Relaxed structures from a DFT study of the La vacancy on La-terminated C15 Al2La(331)

They can include metastable forms and reference structures, such as a clean host or a free molecule. Learned potentials proposed many of the starting structures, and made any amorphous part.

A slab (Al69La32), relaxed in r2SCAN with the first 45 atoms held:
101
Lattice="8.6276 12.5356 0 -8.6276 12.5356 0 0 0 25" pbc="T T F"
Al 0 3.299 6.5
Al -4.314 9.567 6.5
Al -1.438 9.567 6.5
Al 1.438 9.567 6.5
Al 4.314 9.567 6.5
Al -2.876 15.834 6.5
Al 2.876 15.834 6.5
Al -1.438 22.102 6.5
Al 1.438 22.102 6.5
La 0 0 7.2
La -2.876 12.536 7.2
La 2.876 12.536 7.2
Al -2.876 7.257 7.433
Al 2.876 7.257 7.433
Al 0 19.793 7.433
La -5.752 14.515 7.666
La 0 14.515 7.666
La 5.752 14.515 7.666
Al -1.438 4.948 8.366
Al 1.438 4.948 8.366
Al -5.752 11.216 8.366
Al 0 11.216 8.366
Al 5.752 11.216 8.366
Al -4.314 17.484 8.366
Al -1.438 17.484 8.366
Al 1.438 17.484 8.366
Al 4.314 17.484 8.366
La 0 7.917 9.066
La -2.876 20.453 9.066
La 2.876 20.453 9.066
Al 0 2.639 9.299
Al -2.876 15.175 9.299
Al 2.876 15.175 9.299
La -2.876 9.896 9.532
La 2.876 9.896 9.532
La 0 22.432 9.532
Al -2.876 6.598 10.232
Al 2.876 6.598 10.232
Al -7.19 12.865 10.232
Al -4.314 12.865 10.232
Al -1.438 12.865 10.232
Al 1.438 12.865 10.232
Al 4.314 12.866 10.232
Al 7.19 12.866 10.232
Al 0 19.133 10.232
La -5.743 15.819 10.904
La 0 15.809 10.93
La 5.743 15.819 10.904
Al -5.755 10.556 11.174
Al 0 10.575 11.193
Al 5.755 10.556 11.174
La 0 5.334 11.405
La -2.887 17.889 11.387
La 2.887 17.889 11.387
Al 0 2.023 12.061
Al -2.867 14.549 12.073
Al 2.867 14.549 12.073
Al -4.322 8.262 12.171
Al -1.423 8.258 12.176
Al 1.423 8.258 12.176
Al 4.322 8.262 12.171
Al -1.453 20.815 12.163
Al 1.453 20.815 12.164
La -2.877 11.207 12.727
La 2.877 11.207 12.727
La 0 23.754 12.742
Al -2.866 5.991 13.044
Al 2.866 5.992 13.044
Al 0 18.564 12.98
La -5.768 13.323 13.177
La 5.768 13.323 13.178
La 0 13.346 13.376
Al -1.44 3.685 13.94
Al 1.44 3.685 13.94
Al -1.445 16.252 13.935
Al 1.445 16.252 13.935
Al -5.751 9.977 14.033
Al 5.751 9.977 14.033
Al -4.299 16.217 13.952
Al 4.299 16.217 13.952
Al 0 9.942 14.06
Al 0 1.379 14.826
La 0 6.513 14.823
Al -2.922 13.875 14.781
Al 2.922 13.875 14.781
La -2.893 19.073 14.787
La 2.893 19.073 14.787
La -2.891 8.697 15.141
La 2.891 8.697 15.14
La 0 21.25 15.151
Al 0 17.918 15.574
Al -2.871 5.298 15.677
Al 2.871 5.298 15.677
Al -7.194 11.739 15.719
Al -4.313 11.723 15.73
Al -1.462 11.679 15.7
Al 1.462 11.679 15.7
Al 4.313 11.723 15.73
Al 7.194 11.739 15.719
La -5.751 14.687 16.441
La 5.751 14.687 16.441

A slab (Al69La32), relaxed in r2SCAN with the first 45 atoms held:
101
Lattice="8.6276 12.5356 0 -8.6276 12.5356 0 0 0 25" pbc="T T F"
Al 0 3.299 6.5
Al -4.314 9.567 6.5
Al -1.438 9.567 6.5
Al 1.438 9.567 6.5
Al 4.314 9.567 6.5
Al -2.876 15.834 6.5
Al 2.876 15.834 6.5
Al -1.438 22.102 6.5
Al 1.438 22.102 6.5
La 0 0 7.2
La -2.876 12.536 7.2
La 2.876 12.536 7.2
Al -2.876 7.257 7.433
Al 2.876 7.257 7.433
Al 0 19.793 7.433
La -5.752 14.515 7.666
La 0 14.515 7.666
La 5.752 14.515 7.666
Al -1.438 4.948 8.366
Al 1.438 4.948 8.366
Al -5.752 11.216 8.366
Al 0 11.216 8.366
Al 5.752 11.216 8.366
Al -4.314 17.484 8.366
Al -1.438 17.484 8.366
Al 1.438 17.484 8.366
Al 4.314 17.484 8.366
La 0 7.917 9.066
La -2.876 20.453 9.066
La 2.876 20.453 9.066
Al 0 2.639 9.299
Al -2.876 15.175 9.299
Al 2.876 15.175 9.299
La -2.876 9.896 9.532
La 2.876 9.896 9.532
La 0 22.432 9.532
Al -2.876 6.598 10.232
Al 2.876 6.598 10.232
Al -7.19 12.865 10.232
Al -4.314 12.865 10.232
Al -1.438 12.865 10.232
Al 1.438 12.865 10.232
Al 4.314 12.866 10.232
Al 7.19 12.866 10.232
Al 0 19.133 10.232
La -5.753 15.828 10.909
La 0 15.804 10.853
La 5.753 15.828 10.909
Al -5.764 10.567 11.191
Al 0 10.552 11.179
Al 5.764 10.567 11.191
La 0 5.351 11.413
La -2.866 17.893 11.414
La 2.866 17.893 11.414
Al 0 2.008 12.063
Al -2.869 14.566 12.064
Al 2.869 14.566 12.064
Al -1.455 20.788 12.135
Al 1.455 20.788 12.135
Al -4.338 8.274 12.185
Al -1.432 8.265 12.178
Al 1.432 8.266 12.179
Al 4.338 8.274 12.186
La -2.859 11.232 12.745
La 2.859 11.232 12.745
La 0 23.633 12.905
Al 0 18.514 13.015
Al -2.901 6.019 13.061
Al 2.901 6.019 13.061
La 0 13.326 13.178
La -5.755 13.357 13.179
La 5.755 13.357 13.179
Al -1.454 3.721 13.948
Al 1.454 3.72 13.948
Al -1.447 16.222 13.905
Al 1.447 16.222 13.905
Al -5.724 10.04 13.993
Al 0 9.969 14.049
Al 5.724 10.04 13.993
Al -4.288 16.265 13.962
Al 4.288 16.265 13.962
La 0 6.522 14.822
Al -2.876 13.929 14.825
Al 2.876 13.929 14.825
La -2.719 19.187 14.829
La 2.719 19.187 14.829
Al 0 1.419 14.859
La -2.889 8.732 15.138
La 2.889 8.732 15.139
Al 0 17.722 15.639
Al -2.928 5.358 15.69
Al 2.928 5.358 15.69
Al -7.17 11.807 15.722
Al -4.317 11.763 15.733
Al -1.438 11.751 15.722
Al 1.438 11.751 15.722
Al 4.317 11.763 15.733
Al 7.17 11.806 15.722
La 0 14.684 16.433
La -5.735 14.741 16.459
La 5.735 14.741 16.459

A slab (Al69La32), relaxed in r2SCAN with the first 45 atoms held:
101
Lattice="8.6276 12.5356 0 -8.6276 12.5356 0 0 0 25" pbc="T T F"
Al 0 3.299 6.5
Al -4.314 9.567 6.5
Al -1.438 9.567 6.5
Al 1.438 9.567 6.5
Al 4.314 9.567 6.5
Al -2.876 15.834 6.5
Al 2.876 15.834 6.5
Al -1.438 22.102 6.5
Al 1.438 22.102 6.5
La 0 0 7.2
La -2.876 12.536 7.2
La 2.876 12.536 7.2
Al -2.876 7.257 7.433
Al 2.876 7.257 7.433
Al 0 19.793 7.433
La -5.752 14.515 7.666
La 0 14.515 7.666
La 5.752 14.515 7.666
Al -1.438 4.948 8.366
Al 1.438 4.948 8.366
Al -5.752 11.216 8.366
Al 0 11.216 8.366
Al 5.752 11.216 8.366
Al -4.314 17.484 8.366
Al -1.438 17.484 8.366
Al 1.438 17.484 8.366
Al 4.314 17.484 8.366
La 0 7.917 9.066
La -2.876 20.453 9.066
La 2.876 20.453 9.066
Al 0 2.639 9.299
Al -2.876 15.175 9.299
Al 2.876 15.175 9.299
La -2.876 9.896 9.532
La 2.876 9.896 9.532
La 0 22.432 9.532
Al -2.876 6.598 10.232
Al 2.876 6.598 10.232
Al -7.19 12.865 10.232
Al -4.314 12.865 10.232
Al -1.438 12.865 10.232
Al 1.438 12.865 10.232
Al 4.314 12.866 10.232
Al 7.19 12.866 10.232
Al 0 19.133 10.232
La -5.748 15.818 10.888
La -0.018 15.821 10.942
La 5.75 15.822 10.909
Al -5.745 10.548 11.172
Al -0.007 10.576 11.199
Al 5.752 10.561 11.17
La 0.002 5.335 11.419
La -2.85 17.902 11.37
La 2.879 17.883 11.402
Al 0.009 2.022 12.056
Al 2.855 14.542 12.059
Al -2.877 14.554 12.086
Al -4.309 8.263 12.176
Al -1.418 8.261 12.186
Al 1.427 8.26 12.18
Al 4.323 8.27 12.158
Al -1.431 20.818 12.172
Al 1.45 20.802 12.185
La 2.871 11.202 12.725
La 0.004 23.764 12.704
La -2.873 11.224 12.769
Al -2.851 5.994 13.048
Al 2.887 5.986 13.035
Al 0.028 18.514 13.14
La -5.795 13.251 13.174
La 5.767 13.331 13.173
La -0.013 13.355 13.403
Al -4.367 16.173 13.803
Al 1.46 16.201 13.837
Al -1.42 3.683 13.947
Al 1.46 3.661 13.937
Al -5.757 9.934 14.045
Al 5.759 9.989 14.019
Al 4.31 16.21 13.959
Al -1.437 16.257 13.963
Al 0.008 9.928 14.063
La -2.875 19.121 14.668
La 2.944 19.08 14.696
Al 0.006 1.362 14.803
La 0.053 6.481 14.841
Al 2.909 13.885 14.787
Al -2.952 13.872 14.909
La 2.912 8.679 15.141
La -0.012 21.335 15.138
La -2.892 8.666 15.161
Al 3.009 5.242 15.705
Al -2.857 5.291 15.678
Al -1.439 11.624 15.721
Al -7.22 11.698 15.719
Al -4.351 11.67 15.734
Al 1.47 11.662 15.704
Al 4.31 11.727 15.723
Al 7.196 11.737 15.713
Al -3.066 16.265 16.139
La 5.766 14.673 16.43
La -5.76 14.635 16.499

A slab (Al69La32), relaxed in r2SCAN with the first 45 atoms held:
101
Lattice="8.6276 12.5356 0 -8.6276 12.5356 0 0 0 25" pbc="T T F"
Al 0 3.299 6.5
Al -4.314 9.567 6.5
Al -1.438 9.567 6.5
Al 1.438 9.567 6.5
Al 4.314 9.567 6.5
Al -2.876 15.834 6.5
Al 2.876 15.834 6.5
Al -1.438 22.102 6.5
Al 1.438 22.102 6.5
La 0 0 7.2
La -2.876 12.536 7.2
La 2.876 12.536 7.2
Al -2.876 7.257 7.433
Al 2.876 7.257 7.433
Al 0 19.793 7.433
La -5.752 14.515 7.666
La 0 14.515 7.666
La 5.752 14.515 7.666
Al -1.438 4.948 8.366
Al 1.438 4.948 8.366
Al -5.752 11.216 8.366
Al 0 11.216 8.366
Al 5.752 11.216 8.366
Al -4.314 17.484 8.366
Al -1.438 17.484 8.366
Al 1.438 17.484 8.366
Al 4.314 17.484 8.366
La 0 7.917 9.066
La -2.876 20.453 9.066
La 2.876 20.453 9.066
Al 0 2.639 9.299
Al -2.876 15.175 9.299
Al 2.876 15.175 9.299
La -2.876 9.896 9.532
La 2.876 9.896 9.532
La 0 22.432 9.532
Al -2.876 6.598 10.232
Al 2.876 6.598 10.232
Al -7.19 12.865 10.232
Al -4.314 12.865 10.232
Al -1.438 12.865 10.232
Al 1.438 12.865 10.232
Al 4.314 12.866 10.232
Al 7.19 12.866 10.232
Al 0 19.133 10.232
La -5.744 15.829 10.91
La -0.008 15.829 10.91
La 5.751 15.832 10.93
Al -5.753 10.56 11.19
Al 0.001 10.56 11.19
Al 5.752 10.591 11.172
La 0.017 5.354 11.435
La -2.876 17.927 11.406
La 2.859 17.89 11.435
Al 0.016 2.017 12.063
Al 1.418 8.246 12.139
Al 4.334 8.281 12.111
Al -2.876 14.568 12.085
Al 2.859 14.553 12.062
Al -1.459 20.816 12.111
Al 1.457 20.782 12.139
Al -4.329 8.266 12.187
Al -1.423 8.266 12.187
La -2.876 11.265 12.783
La 2.854 11.108 12.868
La 0.021 23.644 12.867
Al -2.876 6.029 13.076
Al 2.9 6.021 13.059
Al -0.024 18.556 13.059
La -5.771 13.307 13.176
La 0.019 13.306 13.176
La 5.752 13.395 13.156
Al 1.446 3.726 13.94
Al 5.752 10.136 13.883
Al -4.282 16.23 13.939
Al -1.469 16.229 13.939
Al 1.429 16.261 13.94
Al -1.411 3.759 13.991
Al -5.729 9.998 13.99
Al -0.023 9.997 13.99
Al 4.287 16.294 13.991
Al -0.026 1.383 14.833
Al 2.901 13.919 14.833
La -2.875 19.479 14.778
La 0.154 6.647 14.86
Al -2.876 13.924 14.945
La 2.722 19.183 14.859
La -2.876 8.714 15.138
Al 3.022 5.231 15.71
Al -2.876 5.384 15.709
Al -7.218 11.732 15.713
Al -4.37 11.681 15.745
Al -1.383 11.681 15.744
Al 1.466 11.732 15.713
Al 4.347 11.777 15.706
Al 7.155 11.777 15.706
Al -0.146 17.767 15.71
La -5.869 14.635 16.441
La 0.116 14.634 16.44
La 5.752 14.74 16.463
La -2.876 16.529 16.78

A slab (Al69La32), relaxed in r2SCAN with the first 45 atoms held:
101
Lattice="8.6276 12.5356 0 -8.6276 12.5356 0 0 0 25" pbc="T T F"
Al 0 3.299 6.5
Al -4.314 9.567 6.5
Al -1.438 9.567 6.5
Al 1.438 9.567 6.5
Al 4.314 9.567 6.5
Al -2.876 15.834 6.5
Al 2.876 15.834 6.5
Al -1.438 22.102 6.5
Al 1.438 22.102 6.5
La 0 0 7.2
La -2.876 12.536 7.2
La 2.876 12.536 7.2
Al -2.876 7.257 7.433
Al 2.876 7.257 7.433
Al 0 19.793 7.433
La -5.752 14.515 7.666
La 0 14.515 7.666
La 5.752 14.515 7.666
Al -1.438 4.948 8.366
Al 1.438 4.948 8.366
Al -5.752 11.216 8.366
Al 0 11.216 8.366
Al 5.752 11.216 8.366
Al -4.314 17.484 8.366
Al -1.438 17.484 8.366
Al 1.438 17.484 8.366
Al 4.314 17.484 8.366
La 0 7.917 9.066
La -2.876 20.453 9.066
La 2.876 20.453 9.066
Al 0 2.639 9.299
Al -2.876 15.175 9.299
Al 2.876 15.175 9.299
La -2.876 9.896 9.532
La 2.876 9.896 9.532
La 0 22.432 9.532
Al -2.876 6.598 10.232
Al 2.876 6.598 10.232
Al -7.19 12.865 10.232
Al -4.314 12.865 10.232
Al -1.438 12.865 10.232
Al 1.438 12.865 10.232
Al 4.314 12.866 10.232
Al 7.19 12.866 10.232
Al 0 19.133 10.232
La -5.766 15.802 10.874
La 0.008 15.814 10.873
La 5.753 15.825 10.927
Al -5.768 10.569 11.2
Al 0.03 10.574 11.196
Al 5.739 10.575 11.166
La 0.014 5.343 11.424
La -2.873 17.911 11.399
La 2.861 17.909 11.415
Al -0.012 2.014 12.095
Al 1.428 8.269 12.128
Al 4.334 8.268 12.123
Al -2.878 14.592 12.058
Al 2.894 14.569 12.073
Al -1.446 20.784 12.104
Al 1.46 20.804 12.135
Al -4.327 8.278 12.181
Al -1.407 8.277 12.175
La -2.873 11.245 12.721
La 2.882 11.125 12.948
La 0.026 23.657 12.88
Al 2.892 6.013 13.015
Al -0.024 18.564 13.028
Al -2.872 6.046 13.064
La 0.007 13.394 13.136
La -5.751 13.373 13.175
La 5.73 13.32 13.287
Al 5.753 9.944 13.838
Al -4.292 16.273 13.904
Al -1.469 16.281 13.915
Al 1.431 16.294 13.938
Al -1.422 3.747 13.969
Al 1.432 3.716 13.958
Al -5.719 10.047 14.028
Al -0.023 10.066 13.988
Al 4.319 16.312 13.972
La 0.15 6.681 14.834
Al -2.859 13.971 14.789
Al 2.807 14.07 14.835
La 2.726 19.213 14.835
La -2.885 19.256 14.783
Al -0.004 1.388 14.85
La -2.854 8.762 15.123
Al 2.925 5.288 15.621
Al -2.866 5.432 15.691
Al -4.239 11.815 15.688
Al -1.436 11.805 15.71
Al 1.338 11.871 15.733
Al -0.067 17.825 15.652
Al -6.974 11.878 15.819
Al 4.041 12.028 15.951
La 7.099 11.115 16.404
La -0.052 14.777 16.461
La -5.656 14.812 16.571
La 5.867 14.869 16.607
Al 0.183 0.93 17.447

A slab (Al69La32), relaxed in r2SCAN with the first 45 atoms held:
101
Lattice="8.6276 12.5356 0 -8.6276 12.5356 0 0 0 25" pbc="T T F"
Al 0 3.299 6.5
Al -4.314 9.567 6.5
Al -1.438 9.567 6.5
Al 1.438 9.567 6.5
Al 4.314 9.567 6.5
Al -2.876 15.834 6.5
Al 2.876 15.834 6.5
Al -1.438 22.102 6.5
Al 1.438 22.102 6.5
La 0 0 7.2
La -2.876 12.536 7.2
La 2.876 12.536 7.2
Al -2.876 7.257 7.433
Al 2.876 7.257 7.433
Al 0 19.793 7.433
La -5.752 14.515 7.666
La 0 14.515 7.666
La 5.752 14.515 7.666
Al -1.438 4.948 8.366
Al 1.438 4.948 8.366
Al -5.752 11.216 8.366
Al 0 11.216 8.366
Al 5.752 11.216 8.366
Al -4.314 17.484 8.366
Al -1.438 17.484 8.366
Al 1.438 17.484 8.366
Al 4.314 17.484 8.366
La 0 7.917 9.066
La -2.876 20.453 9.066
La 2.876 20.453 9.066
Al 0 2.639 9.299
Al -2.876 15.175 9.299
Al 2.876 15.175 9.299
La -2.876 9.896 9.532
La 2.876 9.896 9.532
La 0 22.432 9.532
Al -2.876 6.598 10.232
Al 2.876 6.598 10.232
Al -7.19 12.865 10.232
Al -4.314 12.865 10.232
Al -1.438 12.865 10.232
Al 1.438 12.865 10.232
Al 4.314 12.866 10.232
Al 7.19 12.866 10.232
Al 0 19.133 10.232
La -5.76 15.814 10.873
La 0.014 15.802 10.874
La 5.75 15.825 10.927
Al -5.782 10.573 11.196
Al 0.017 10.569 11.2
Al 5.764 10.575 11.166
La 0.015 5.373 11.415
La -2.879 17.911 11.399
La 2.862 17.878 11.424
Al -0.018 2.033 12.073
Al 4.321 8.248 12.103
Al 1.416 8.268 12.136
Al 2.887 14.55 12.095
Al -2.874 14.592 12.057
Al -1.458 20.803 12.123
Al 1.448 20.804 12.129
Al -4.345 8.277 12.175
Al -1.425 8.278 12.181
La -2.879 11.245 12.72
La 2.849 11.122 12.881
La -0.007 23.661 12.947
Al 2.9 6.027 13.028
Al -0.016 18.549 13.014
Al -2.879 6.046 13.064
La -5.759 13.393 13.135
La -0.001 13.373 13.175
La 5.773 13.321 13.286
Al 5.75 9.945 13.837
Al 1.444 3.758 13.938
Al -4.283 16.28 13.915
Al -1.46 16.273 13.903
Al -1.443 3.776 13.973
Al -0.033 10.047 14.029
Al -5.729 10.065 13.988
Al 1.443 16.251 13.959
Al 4.298 16.282 13.97
Al 0.069 1.533 14.834
La 0.15 6.677 14.835
Al -2.894 13.97 14.789
La 2.726 19.215 14.834
La -2.867 19.255 14.783
Al 2.88 13.925 14.85
La -2.897 8.762 15.122
Al -0.05 17.824 15.62
Al 2.943 5.288 15.652
Al -2.885 5.433 15.691
Al -4.317 11.805 15.709
Al -1.514 11.815 15.687
Al -7.091 11.87 15.732
Al 1.221 11.879 15.821
Al 7.46 12.028 15.95
La 4.404 11.118 16.4
La -5.7 14.775 16.461
La -0.099 14.812 16.571
La 5.634 14.867 16.608
Al 2.691 13.467 17.447
